Relaxed point defects in GaInO3 (C2/m)

Each is one defect in a periodic cell, named by the atoms that it adds and removes. Nearby atoms may have rearranged, and its site needn't be the most stable one. Unless it was free, the lattice is the bulk crystal's, which may come from another functional.

O in place of one Ga atom (Ga17In18O55, charge +2, atomic moments summing to 0.8 μB), loosely relaxed in r2SCAN+rVV10:
90
Lattice="0 9.6614 0 7.7169 4.8307 -5.851 -11.6602 0 -5.9103" pbc="T T T"
Ga -5.367 4.836 -10.467
Ga -5.366 8.039 -10.532
Ga -5.412 11.223 -10.528
O -4.456 9.647 -10.258
O -4.455 6.442 -10.174
O -4.501 12.838 -10.106
In -2.308 6.436 -9.964
In -2.32 9.657 -9.963
In -2.331 12.871 -9.916
O -6.73 4.834 -9.209
O -0.194 6.455 -9.214
O -6.69 8.012 -9.213
O -0.201 9.656 -9.218
O -6.753 11.216 -9.25
O -0.213 12.876 -9.211
O -2.406 4.852 -8.487
O -2.409 8.036 -8.433
O -2.402 11.233 -8.443
O -4.757 3.001 -7.727
In -6.895 3.19 -7.742
In -0.361 4.836 -7.687
In -6.902 6.41 -7.745
In -0.303 8.049 -7.706
In -6.782 9.639 -7.733
In -0.329 11.268 -7.69
O 1.804 8.05 -7.403
O 1.799 11.279 -7.395
O 1.748 4.843 -7.333
O -4.642 9.587 -7.344
Ga -3.735 11.207 -7.166
O -4.527 6.39 -7.149
Ga 2.678 6.434 -7.071
Ga 2.684 9.664 -7.107
Ga 2.659 12.906 -7.055
Ga -3.557 8.143 -7.026
O -3.854 5.17 -6.925
O -7.153 1.582 -6.426
O -0.734 3.219 -6.398
O -7.149 4.817 -6.436
O -0.761 6.452 -6.392
O -7.082 8.009 -6.436
O 5.751 8.053 -6.37
O -0.738 9.651 -6.401
O 5.747 11.265 -6.369
O 5.803 4.827 -6.31
O -3.275 5.084 -5.71
O -9.661 3.216 -5.396
O -9.681 6.453 -5.391
O -9.651 9.633 -5.393
O 3.226 9.649 -5.374
O -3.288 11.337 -5.402
O 3.227 6.438 -5.339
O -3.143 8.08 -5.28
O 3.21 12.875 -5.328
Ga -6.604 1.606 -4.687
Ga -0.177 3.219 -4.661
Ga -6.629 4.835 -4.69
Ga -6.616 8.061 -4.675
Ga -0.195 9.657 -4.651
Ga -0.197 6.453 -4.65
O -5.662 3.24 -4.524
O -5.68 6.439 -4.454
O 0.701 4.839 -4.387
O 0.718 8.052 -4.39
O -5.692 9.66 -4.413
O 0.715 11.268 -4.398
In 2.817 4.827 -4.055
In 2.844 8.05 -4.058
In 2.827 11.247 -4.055
In -3.62 3.191 -4.018
In -3.592 9.713 -4.041
In -3.638 6.553 -3.936
O -1.544 3.243 -3.378
O -1.538 6.433 -3.34
O -1.501 9.682 -3.314
O -3.734 4.839 -2.65
O -3.707 1.613 -2.53
O 2.71 3.21 -2.548
O 2.699 6.438 -2.544
O -3.713 8.117 -2.494
O 2.742 9.634 -2.536
In -1.597 1.603 -1.793
In -1.591 4.827 -1.825
In -1.605 8.066 -1.793
O 0.511 1.602 -1.455
O 0.505 4.823 -1.465
O 0.492 8.049 -1.441
Ga 1.412 3.215 -1.218
Ga 1.398 6.439 -1.214
Ga 1.423 9.651 -1.224

O in place of one Ga atom (Ga17In18O55, charge -2, atomic moments summing to 0.9 μB), loosely relaxed in r2SCAN+rVV10:
90
Lattice="0 9.6614 0 7.7169 4.8307 -5.851 -11.6602 0 -5.9103" pbc="T T T"
Ga -5.415 8.06 -10.564
Ga -5.417 11.271 -10.563
Ga -5.401 4.834 -10.533
O -4.507 6.455 -10.378
O -4.507 12.876 -10.384
O -4.503 9.666 -10.283
In -2.379 9.662 -9.909
In -2.416 6.403 -9.839
In -2.417 12.922 -9.838
O -6.755 4.833 -9.273
O -0.207 6.485 -9.266
O -6.755 8.077 -9.286
O -0.217 9.662 -9.273
O -6.758 11.25 -9.287
O -0.208 12.842 -9.266
O -2.372 4.832 -8.461
O -2.423 8.083 -8.392
O -2.422 11.241 -8.391
In -0.39 4.834 -7.779
In -0.301 8.078 -7.777
In -6.772 9.663 -7.752
In -0.302 11.249 -7.777
In -6.761 3.226 -7.738
In -6.759 6.438 -7.737
O -4.768 3.082 -7.458
O 1.764 4.834 -7.47
O -4.765 6.571 -7.446
O 1.841 8.084 -7.449
O 1.839 11.241 -7.446
O -4.673 9.66 -7.324
Ga 2.606 6.429 -7.086
Ga -3.797 8.013 -7.105
Ga 2.735 9.664 -7.097
Ga -3.797 11.308 -7.104
Ga 2.603 12.898 -7.088
O -7.317 1.589 -6.472
O -0.344 3.179 -6.479
O -7.329 4.831 -6.462
O -0.352 6.488 -6.477
O -7.315 8.074 -6.472
O 5.693 4.833 -6.377
O 5.703 8.079 -6.409
O -0.664 9.664 -6.43
O 5.705 11.248 -6.409
O -2.051 4.822 -5.476
O -3.165 8.032 -5.352
O -9.751 9.662 -5.382
O -3.164 11.292 -5.352
O -9.765 3.192 -5.328
O -3.382 4.825 -5.337
O 3.128 6.433 -5.343
O -9.766 6.472 -5.327
O 3.201 9.663 -5.346
O 3.128 12.894 -5.345
Ga -6.684 1.601 -4.771
Ga -6.658 4.829 -4.78
Ga -6.684 8.059 -4.769
Ga -0.221 3.226 -4.676
Ga -0.216 6.449 -4.676
Ga -0.201 9.667 -4.668
O -5.747 3.217 -4.509
O -5.747 6.443 -4.507
O -5.726 9.662 -4.518
O 0.698 8.064 -4.369
O 0.695 11.271 -4.368
O 0.669 4.836 -4.314
In -3.616 9.661 -4.093
In -3.694 3.138 -3.992
In 2.796 4.832 -4.007
In -3.693 6.522 -3.998
In 2.812 8.052 -4.031
In 2.809 11.275 -4.033
O -1.532 3.193 -3.343
O -1.532 6.471 -3.347
O -1.513 9.663 -3.336
O -3.695 4.832 -2.606
O 2.715 9.663 -2.553
O -3.738 1.57 -2.524
O 2.733 3.216 -2.521
O 2.734 6.448 -2.521
O -3.74 8.089 -2.526
In -1.559 4.833 -1.873
In -1.606 1.606 -1.812
In -1.609 8.059 -1.812
O 0.509 1.614 -1.497
O 0.508 8.047 -1.5
O 0.536 4.831 -1.443
Ga 1.446 3.205 -1.177
Ga 1.446 6.458 -1.177
Ga 1.434 9.66 -1.207

O in place of one In atom (Ga18In17O55, charge +1, atomic moments summing to 1.7 μB), loosely relaxed in r2SCAN+rVV10:
90
Lattice="0 9.6614 0 7.7169 4.8307 -5.851 -11.6602 0 -5.9103" pbc="T T T"
Ga -5.3 4.832 -10.522
Ga -5.364 8.045 -10.522
Ga -5.36 11.281 -10.522
O -4.44 6.46 -10.298
O -4.474 9.662 -10.251
O -4.438 12.867 -10.296
In -2.345 9.663 -9.953
In -2.294 6.41 -9.914
In -2.292 12.916 -9.914
O -0.226 9.663 -9.272
O -6.643 4.83 -9.214
O -0.262 6.536 -9.249
O -6.707 8.053 -9.226
O -6.706 11.271 -9.228
O -0.259 12.792 -9.249
O -2.643 4.833 -8.534
O -2.44 8.063 -8.395
O -2.441 11.261 -8.395
In -0.329 8.029 -7.827
In -0.329 11.298 -7.827
In -6.805 3.203 -7.696
In -6.807 6.458 -7.697
In -6.812 9.662 -7.719
O 1.887 4.83 -7.423
O 1.746 8.029 -7.359
O 1.747 11.292 -7.36
O -4.709 3.192 -7.32
O -4.711 6.467 -7.322
O -4.696 9.66 -7.282
Ga -3.81 4.83 -7.148
Ga 2.744 6.484 -7.132
Ga -3.769 8.052 -7.1
Ga 2.639 9.661 -7.116
Ga -3.768 11.268 -7.099
Ga 2.745 12.838 -7.135
O -0.557 4.83 -6.994
O -0.652 9.663 -6.501
O -7.163 1.586 -6.396
O -7.196 4.83 -6.432
O 5.756 4.829 -6.354
O -7.167 8.075 -6.398
O -0.826 3.647 -6.302
O -0.821 6.011 -6.303
O 5.705 8.034 -6.347
O 5.708 11.288 -6.347
O -9.73 3.215 -5.392
O -3.237 4.831 -5.396
O -9.732 6.45 -5.392
O 3.208 6.435 -5.376
O -3.106 8.039 -5.381
O -9.695 9.663 -5.438
O 3.167 9.661 -5.372
O -3.106 11.284 -5.379
O 3.209 12.886 -5.379
Ga -6.607 4.833 -4.708
Ga -0.209 9.661 -4.73
Ga -6.664 1.622 -4.639
Ga -6.664 8.043 -4.642
Ga -0.106 3.273 -4.467
Ga -0.103 6.385 -4.466
O 0.705 8.015 -4.548
O 0.706 11.307 -4.547
O -5.697 3.221 -4.425
O 0.854 4.828 -4.391
O -5.696 6.445 -4.427
O -5.701 9.664 -4.28
In -3.6 3.229 -4.093
In -3.598 6.432 -4.095
In 2.861 8.05 -4.061
In -3.533 9.662 -4.098
In 2.862 11.271 -4.062
In 2.984 4.829 -4.041
O -1.497 3.253 -3.301
O -1.495 6.405 -3.301
O -1.448 9.661 -3.349
O -3.667 1.621 -2.588
O 2.746 3.215 -2.557
O -3.737 4.831 -2.556
O 2.744 6.443 -2.557
O -3.665 8.039 -2.59
O 2.726 9.661 -2.584
In -1.594 1.604 -1.796
In -1.593 8.055 -1.797
In -1.659 4.83 -1.745
O 0.525 1.62 -1.573
O 0.526 8.038 -1.574
O 0.495 4.829 -1.515
Ga 1.428 3.225 -1.222
Ga 1.428 6.433 -1.221
Ga 1.418 9.66 -1.247

O in place of one In atom (Ga18In17O55, charge -1), loosely relaxed in r2SCAN+rVV10:
90
Lattice="0 9.6614 0 7.7169 4.8307 -5.851 -11.6602 0 -5.9103" pbc="T T T"
Ga -5.295 4.833 -10.517
Ga -5.359 8.053 -10.527
Ga -5.358 11.273 -10.527
O -4.439 6.465 -10.299
O -4.461 9.663 -10.261
O -4.44 12.861 -10.296
In -2.287 6.405 -9.895
In -2.328 9.66 -9.908
In -2.288 12.916 -9.894
O -0.256 6.532 -9.274
O -0.256 12.796 -9.269
O -6.647 4.831 -9.217
O -6.704 8.057 -9.233
O -0.218 9.661 -9.222
O -6.704 11.268 -9.234
O -2.674 4.831 -8.551
O -2.44 8.055 -8.381
O -2.439 11.265 -8.382
In -0.33 7.955 -7.766
In -0.329 11.368 -7.765
In -6.801 3.212 -7.706
In -6.804 6.449 -7.704
In -6.81 9.661 -7.706
O 1.984 4.833 -7.566
O -4.679 9.658 -7.376
O -4.705 3.19 -7.312
O -4.709 6.466 -7.314
O 1.758 8.015 -7.336
O 1.759 11.308 -7.335
Ga -3.78 4.83 -7.135
Ga 2.717 6.413 -7.116
Ga -3.772 8.053 -7.083
Ga 2.621 9.661 -7.103
Ga -3.771 11.261 -7.084
Ga 2.714 12.912 -7.115
O -0.255 4.829 -6.862
O -0.64 9.662 -6.491
O -7.197 1.608 -6.424
O -7.19 4.829 -6.419
O 5.803 4.83 -6.36
O 5.747 8.048 -6.36
O -7.199 8.053 -6.423
O 5.748 11.276 -6.36
O -0.879 3.578 -6.337
O -0.876 6.08 -6.338
O -9.757 3.219 -5.376
O -3.301 4.83 -5.365
O -9.757 6.441 -5.375
O 3.233 6.449 -5.351
O -3.128 8.06 -5.364
O -9.712 9.66 -5.432
O 3.172 9.662 -5.359
O -3.124 11.261 -5.365
O 3.232 12.877 -5.352
Ga -6.657 1.597 -4.66
Ga -6.618 4.831 -4.679
Ga -6.659 8.066 -4.659
Ga -0.218 9.664 -4.715
Ga -0.159 3.277 -4.591
Ga -0.158 6.387 -4.59
O -5.676 9.663 -4.566
O 0.695 8.026 -4.506
O 0.696 11.301 -4.507
O -5.708 3.212 -4.428
O -5.709 6.451 -4.428
O 0.805 4.831 -4.344
In -3.607 3.22 -4.078
In 2.935 4.832 -4.051
In -3.608 6.44 -4.077
In 2.842 8.047 -4.056
In 2.842 11.277 -4.056
In -3.617 9.66 -4.033
O -1.493 3.251 -3.321
O -1.492 6.411 -3.321
O -1.469 9.662 -3.344
O -3.646 1.654 -2.568
O -3.648 8.006 -2.567
O 2.728 9.661 -2.574
O 2.748 3.225 -2.541
O -3.743 4.831 -2.539
O 2.747 6.435 -2.54
In -1.589 1.613 -1.816
In -1.638 4.831 -1.791
In -1.589 8.048 -1.817
O 0.535 1.618 -1.569
O 0.534 8.039 -1.569
O 0.501 4.829 -1.497
Ga 1.426 3.228 -1.215
Ga 1.425 6.431 -1.214
Ga 1.419 9.659 -1.242

O in place of one In atom (Ga18In17O55, charge -3), loosely relaxed in r2SCAN+rVV10:
90
Lattice="0 9.6614 0 7.7169 4.8307 -5.851 -11.6602 0 -5.9103" pbc="T T T"
Ga -5.408 8.116 -10.584
Ga -5.388 11.259 -10.565
O -4.398 6.622 -10.477
O -4.371 12.743 -10.399
Ga -4.993 4.845 -10.335
O -4.458 9.677 -10.32
In -2.28 6.468 -9.977
In -2.319 9.66 -9.942
In -2.25 12.906 -9.841
O -0.298 6.542 -9.303
O -0.23 12.674 -9.349
O -6.534 4.84 -9.215
O -6.676 8.065 -9.227
O -0.2 9.608 -9.215
O -6.686 11.274 -9.229
O -3.279 4.896 -8.977
O -2.472 8.073 -8.447
O -2.447 11.186 -8.428
In -0.297 11.291 -7.787
In -6.707 3.226 -7.707
In -6.667 6.423 -7.711
In -0.352 7.925 -7.689
In -6.764 9.669 -7.712
O -4.652 9.642 -7.365
O -4.635 3.169 -7.291
O -1.724 3.985 -7.318
O 1.823 4.835 -7.317
O 1.792 8.043 -7.327
O 1.798 11.298 -7.314
O -4.588 6.407 -7.235
Ga -3.514 4.74 -7.099
Ga 2.657 6.409 -7.069
Ga -3.717 8.031 -7.074
Ga 2.677 9.665 -7.072
Ga -3.716 11.24 -7.075
Ga 2.678 12.933 -7.077
O -7.108 8.035 -6.452
O -0.658 9.692 -6.451
O -7.151 1.614 -6.432
O -1.019 3.082 -6.35
O -7.142 4.827 -6.414
O 5.672 8.111 -6.408
O 5.687 11.261 -6.386
O 5.995 4.84 -6.251
O -0.998 6.615 -6.274
O -9.639 3.263 -5.441
O -9.662 6.441 -5.388
O -9.617 9.653 -5.445
O -3.299 4.819 -5.264
O 3.28 6.488 -5.33
O -3.261 8.115 -5.308
O 3.217 9.684 -5.324
O -3.22 11.242 -5.312
O 3.287 12.887 -5.333
Ga -6.673 1.588 -4.653
Ga -0.209 3.367 -4.681
Ga -6.596 4.808 -4.664
Ga -0.198 6.527 -4.698
Ga -6.608 8.026 -4.685
Ga -0.199 9.731 -4.695
O 0.706 11.391 -4.507
O -5.706 3.184 -4.402
O 0.765 4.913 -4.408
O -5.679 6.419 -4.393
O 0.758 8.134 -4.388
O -5.718 9.655 -4.45
In 2.961 4.858 -4.071
In -3.563 6.466 -4.059
In -3.609 3.204 -4.021
In 2.857 8.065 -4.014
In -3.624 9.677 -3.982
In 2.836 11.302 -4.041
O -1.474 3.251 -3.317
O -1.459 6.482 -3.292
O -1.456 9.701 -3.307
O 2.806 3.264 -2.556
O -3.67 1.621 -2.497
O -3.721 4.844 -2.527
O 2.82 6.426 -2.527
O -3.665 8.061 -2.509
O 2.768 9.689 -2.545
In -1.594 4.861 -1.854
In -1.57 8.083 -1.756
In -1.574 1.616 -1.744
O 0.581 1.638 -1.58
O 0.536 4.846 -1.502
O 0.576 8.033 -1.549
Ga 1.47 3.248 -1.252
Ga 1.487 6.439 -1.208
Ga 1.438 9.661 -1.227

O in place of one In atom (Ga18In17O55, charge -5), loosely relaxed in r2SCAN+rVV10:
90
Lattice="0 9.6614 0 7.7169 4.8307 -5.851 -11.6602 0 -5.9103" pbc="T T T"
Ga -5.311 4.877 -10.555
Ga -5.292 8.046 -10.551
Ga -5.339 11.272 -10.537
O -4.386 6.456 -10.284
O -4.444 9.671 -10.267
O -4.482 12.899 -10.281
In -2.138 6.429 -9.9
In -2.322 9.674 -9.86
In -2.359 12.905 -9.868
O -0.1 6.69 -9.436
O -6.664 4.857 -9.255
O -6.643 8.079 -9.252
O -6.683 11.294 -9.256
O -0.368 12.619 -9.349
O -0.266 9.689 -9.21
O -2.577 4.874 -8.555
O -2.446 8.053 -8.409
O -2.519 11.259 -8.409
O 2.306 4.962 -7.759
In -0.243 7.94 -7.752
In -6.684 3.254 -7.748
In -6.741 6.452 -7.747
In -6.674 9.696 -7.694
O 1.836 11.126 -7.562
In -0.401 11.394 -7.627
O -4.569 9.73 -7.365
O -4.594 3.298 -7.288
O -4.646 6.529 -7.318
O 1.862 8.042 -7.247
Ga -3.652 4.928 -7.109
Ga 2.873 6.512 -7.068
Ga 2.776 9.647 -7.14
Ga -3.676 8.128 -7.009
Ga 2.309 12.909 -7.046
Ga -3.559 11.387 -6.847
O 0.451 13.028 -6.612
O -7.078 1.674 -6.453
O -7.303 8.05 -6.534
O -0.658 9.624 -6.482
O -7.199 4.848 -6.445
O 5.844 4.886 -6.4
O -0.918 6.586 -6.374
O 5.888 8.071 -6.397
O 5.855 11.268 -6.381
O -1.94 2.459 -5.872
O -9.765 3.251 -5.382
O -3.171 4.966 -5.352
O -9.812 6.448 -5.387
O -9.671 9.648 -5.42
O 3.305 9.687 -5.364
O 3.183 12.901 -5.372
O 3.321 6.459 -5.296
O -3.286 8.193 -5.225
O -4.249 1.528 -5.117
Ga -0.294 3.202 -4.957
Ga -0.214 6.474 -4.752
Ga -6.346 1.689 -4.731
Ga -6.673 4.881 -4.657
Ga -6.824 7.98 -4.745
Ga -0.249 9.646 -4.715
O -5.729 6.476 -4.569
O -5.925 9.517 -4.536
O 0.693 4.886 -4.401
O 0.757 8.083 -4.384
O 0.688 11.239 -4.406
O -5.639 3.43 -4.301
In -3.421 3.236 -4.198
In 2.782 4.838 -4.058
In 2.87 8.089 -4.052
In 2.811 11.292 -4.076
In -3.646 6.484 -4.023
In -3.945 9.621 -3.717
O -1.336 3.295 -3.36
O -1.55 9.67 -3.362
O -1.457 6.496 -3.332
O -3.593 4.804 -2.57
O 2.766 6.459 -2.555
O 2.806 9.693 -2.555
O -3.505 1.818 -2.514
O 2.8 3.237 -2.544
O -3.739 7.904 -2.429
In -1.469 1.65 -1.916
In -1.522 4.858 -1.892
In -1.647 8.07 -1.843
O 0.615 1.623 -1.519
O 0.587 4.852 -1.519
O 0.526 8.084 -1.518
Ga 1.486 3.25 -1.226
Ga 1.444 6.481 -1.233
Ga 1.486 9.657 -1.24

O in place of one In atom (Ga18In17O55, charge -2, atomic moments summing to 0.8 μB), loosely relaxed in r2SCAN+rVV10:
90
Lattice="0 9.6614 0 7.7169 4.8307 -5.851 -11.6602 0 -5.9103" pbc="T T T"
Ga -5.339 11.288 -10.551
Ga -5.308 4.836 -10.535
Ga -5.364 8.071 -10.545
O -4.457 6.479 -10.332
O -4.458 9.675 -10.297
O -4.433 12.875 -10.305
In -2.295 6.446 -9.934
In -2.324 9.676 -9.927
In -2.265 12.932 -9.903
O -0.28 6.583 -9.322
O -0.208 9.599 -9.253
O -0.239 12.705 -9.333
O -6.651 4.84 -9.226
O -6.683 8.07 -9.228
O -6.663 11.279 -9.232
O -2.777 4.875 -8.653
O -2.484 8.099 -8.446
O -2.423 11.273 -8.405
In -0.243 11.241 -7.859
In -6.767 3.227 -7.721
In -6.776 6.452 -7.718
In -0.346 7.919 -7.701
In -6.777 9.671 -7.703
O -4.665 9.684 -7.363
O -4.672 3.211 -7.324
O 1.825 4.83 -7.326
O -4.691 6.479 -7.312
O 1.797 8.042 -7.35
O 1.825 11.286 -7.333
Ga -3.733 4.857 -7.127
Ga 2.659 6.405 -7.086
Ga -3.741 8.069 -7.1
Ga 2.686 9.653 -7.091
Ga -3.737 11.28 -7.094
Ga 2.693 12.932 -7.092
O -1.172 4.095 -6.845
O -0.616 9.694 -6.473
O -7.17 1.626 -6.437
O -7.178 4.835 -6.426
O 5.77 4.825 -6.371
O -7.153 8.056 -6.427
O 5.741 8.074 -6.377
O 5.746 11.293 -6.374
O -1.005 6.628 -6.29
O -0.65 3.003 -6.245
O -9.737 3.247 -5.412
O -3.293 4.826 -5.354
O -9.753 6.452 -5.396
O -9.657 9.677 -5.449
O 3.261 9.66 -5.357
O -3.167 11.283 -5.353
O 3.281 6.469 -5.347
O -3.285 8.111 -5.337
O 3.273 12.879 -5.34
Ga -6.668 1.611 -4.666
Ga -6.597 4.815 -4.692
Ga -0.211 6.469 -4.726
Ga -6.612 8.053 -4.672
Ga -0.176 9.659 -4.713
Ga -0.053 3.244 -4.47
O -5.712 9.679 -4.462
O -5.688 3.207 -4.444
O 0.769 4.878 -4.402
O -5.685 6.427 -4.411
O 0.755 8.067 -4.384
O 0.783 11.264 -4.391
In -3.607 3.223 -4.055
In 2.902 4.849 -4.077
In -3.57 6.461 -4.082
In 2.862 8.057 -4.05
In 2.909 11.271 -4.06
In -3.624 9.693 -4.03
O -1.474 9.687 -3.361
O -1.475 3.241 -3.31
O -1.474 6.432 -3.322
O 2.755 3.238 -2.56
O -3.704 4.835 -2.554
O -3.678 8.051 -2.553
O 2.772 9.673 -2.556
O -3.689 1.639 -2.541
O 2.766 6.436 -2.541
In -1.585 8.061 -1.851
In -1.609 1.615 -1.805
In -1.613 4.854 -1.813
O 0.522 1.626 -1.534
O 0.517 4.836 -1.526
O 0.531 8.059 -1.521
Ga 1.436 3.234 -1.237
Ga 1.431 6.445 -1.233
Ga 1.437 9.674 -1.25

Ga in place of one O atom (Ga19In18O53, charge +1), loosely relaxed in r2SCAN+rVV10:
90
Lattice="0 9.6614 0 7.7169 4.8307 -5.851 -11.6602 0 -5.9103" pbc="T T T"
Ga -5.308 11.3 -10.55
Ga -5.416 4.835 -10.526
Ga -5.306 8.027 -10.548
O -4.417 6.401 -10.298
O -4.418 12.927 -10.305
O -4.459 9.665 -10.209
In -2.321 9.66 -9.971
In -2.336 6.413 -9.811
In -2.349 12.903 -9.801
O -6.708 4.831 -9.185
O -6.643 7.986 -9.228
O -0.254 9.664 -9.191
O -6.641 11.34 -9.227
O -0.191 6.466 -9.101
O -0.202 12.865 -9.115
O -2.471 8.056 -8.416
O -2.472 11.26 -8.411
O -2.505 4.823 -8.298
In -6.712 9.662 -7.921
In -6.891 3.202 -7.667
In -6.889 6.461 -7.668
In -0.375 4.834 -7.591
In -0.355 8.061 -7.629
In -0.354 11.265 -7.635
O -4.777 3.184 -7.35
O 1.773 8.054 -7.374
O 1.772 11.271 -7.377
O 1.747 4.831 -7.344
O -4.776 6.468 -7.347
O -4.706 9.656 -7.313
Ga -3.9 4.825 -7.066
Ga 2.662 6.433 -7.107
Ga -3.782 8.041 -7.099
Ga 2.691 9.663 -7.146
Ga -3.785 11.272 -7.097
Ga 2.662 12.891 -7.107
O -7.245 4.832 -6.383
O 5.706 4.831 -6.357
O 5.768 8.054 -6.354
O -0.779 9.664 -6.37
O 5.761 11.266 -6.354
O -7.336 1.418 -6.306
O -0.74 3.208 -6.339
O -0.746 6.456 -6.333
O -7.333 8.242 -6.305
Ga -8.734 9.662 -5.802
O 3.336 9.663 -5.457
O -9.739 3.147 -5.383
O -3.287 4.828 -5.364
O 3.253 6.398 -5.378
O -9.747 6.52 -5.379
O -3.234 8.041 -5.369
O -3.234 11.28 -5.368
O 3.253 12.926 -5.378
Ga -6.591 1.608 -4.563
Ga -0.164 3.21 -4.607
Ga -6.654 4.832 -4.646
Ga -0.163 6.452 -4.603
Ga -6.586 8.058 -4.565
Ga -0.17 9.663 -4.649
O -5.722 3.225 -4.471
O -5.721 6.439 -4.468
O 0.743 4.831 -4.355
O 0.771 8.064 -4.444
O -5.682 9.664 -4.37
O 0.77 11.262 -4.443
In 2.909 8.043 -4.183
In 2.908 11.282 -4.181
In -3.585 3.221 -4.065
In -3.584 6.437 -4.067
In -3.555 9.66 -4.079
In 2.855 4.831 -4.025
O -1.503 3.223 -3.321
O -1.506 6.435 -3.32
O -1.489 9.661 -3.332
O 2.821 9.662 -2.811
O -3.734 1.609 -2.569
O -3.703 4.83 -2.587
O -3.736 8.051 -2.57
O 2.74 3.182 -2.531
O 2.74 6.478 -2.53
In -1.664 1.609 -1.811
In -1.605 4.83 -1.817
In -1.671 8.05 -1.81
O 0.448 1.62 -1.627
O 0.438 8.02 -1.635
Ga 1.367 9.645 -1.567
O 0.519 4.825 -1.436
Ga 1.384 3.184 -1.236
Ga 1.384 6.466 -1.235

Ga in place of one O atom (Ga19In18O53, charge +3), loosely relaxed in r2SCAN+rVV10:
90
Lattice="0 9.6614 0 7.7169 4.8307 -5.851 -11.6602 0 -5.9103" pbc="T T T"
Ga -5.428 4.829 -10.518
Ga -5.316 8.041 -10.525
Ga -5.315 11.281 -10.526
O -4.455 6.407 -10.275
O -4.452 12.914 -10.275
O -4.466 9.661 -10.133
In -2.309 9.661 -9.96
In -2.358 6.413 -9.927
In -2.355 12.908 -9.932
O -6.719 4.83 -9.174
O -0.249 6.391 -9.22
O -6.664 8.039 -9.198
O -0.215 9.661 -9.243
O -6.662 11.286 -9.199
O -0.248 12.933 -9.223
O -2.494 4.826 -8.421
O -2.418 8.014 -8.449
O -2.418 11.307 -8.449
In -6.412 9.662 -7.878
In -0.304 8.033 -7.762
In -0.305 11.291 -7.764
In -6.847 3.205 -7.675
In -6.845 6.456 -7.677
In -0.383 4.831 -7.607
O 1.744 4.829 -7.385
O -4.713 3.159 -7.314
O -4.711 6.493 -7.315
O 1.785 8.065 -7.33
O 1.784 11.254 -7.333
O -4.491 9.657 -7.218
Ga -3.854 4.826 -7.104
Ga 2.645 6.425 -7.082
Ga 2.719 9.66 -7.068
Ga 2.645 12.894 -7.083
Ga -3.616 8.007 -7.04
Ga -3.616 11.307 -7.039
O -0.828 9.663 -6.525
O -7.347 1.391 -6.411
O -7.191 4.832 -6.406
O -7.342 8.269 -6.413
O -0.636 3.167 -6.349
O 5.611 4.829 -6.321
O -0.639 6.495 -6.349
O 5.691 8.112 -6.302
Ga -8.841 9.66 -6.299
O 5.692 11.208 -6.302
O -9.718 3.172 -5.398
O -3.246 4.828 -5.379
O -9.718 6.485 -5.399
O 3.195 6.424 -5.341
O -3.081 8.057 -5.295
O 3.248 9.661 -5.306
O -3.078 11.26 -5.294
O 3.192 12.897 -5.341
Ga -0.312 9.667 -4.837
Ga -6.625 1.593 -4.653
Ga -6.601 4.834 -4.677
Ga -6.623 8.074 -4.656
Ga -0.158 3.19 -4.582
Ga -0.158 6.478 -4.583
O -5.72 3.191 -4.472
O -5.719 6.476 -4.472
O -5.69 9.665 -4.472
O 0.721 4.834 -4.334
O 0.732 8.184 -4.257
O 0.733 11.147 -4.256
In -3.582 3.224 -4.055
In -3.582 6.433 -4.055
In 2.915 8.033 -4.068
In 2.915 11.289 -4.067
In 2.836 4.83 -4.015
In -3.609 9.659 -4.034
O -1.492 3.201 -3.286
O -1.492 6.46 -3.287
O -1.258 9.661 -3.183
O -3.738 1.592 -2.552
O -3.708 4.829 -2.556
O -3.738 8.066 -2.551
O 2.734 3.172 -2.518
O 2.734 6.487 -2.52
Ga 0.707 9.661 -2.399
O 2.627 9.662 -2.388
In -1.589 4.83 -1.825
In -1.733 1.654 -1.702
In -1.732 8.005 -1.703
O 0.412 1.581 -1.431
O 0.515 4.829 -1.427
O 0.412 8.077 -1.434
Ga 1.373 3.177 -1.235
Ga 1.373 6.481 -1.236
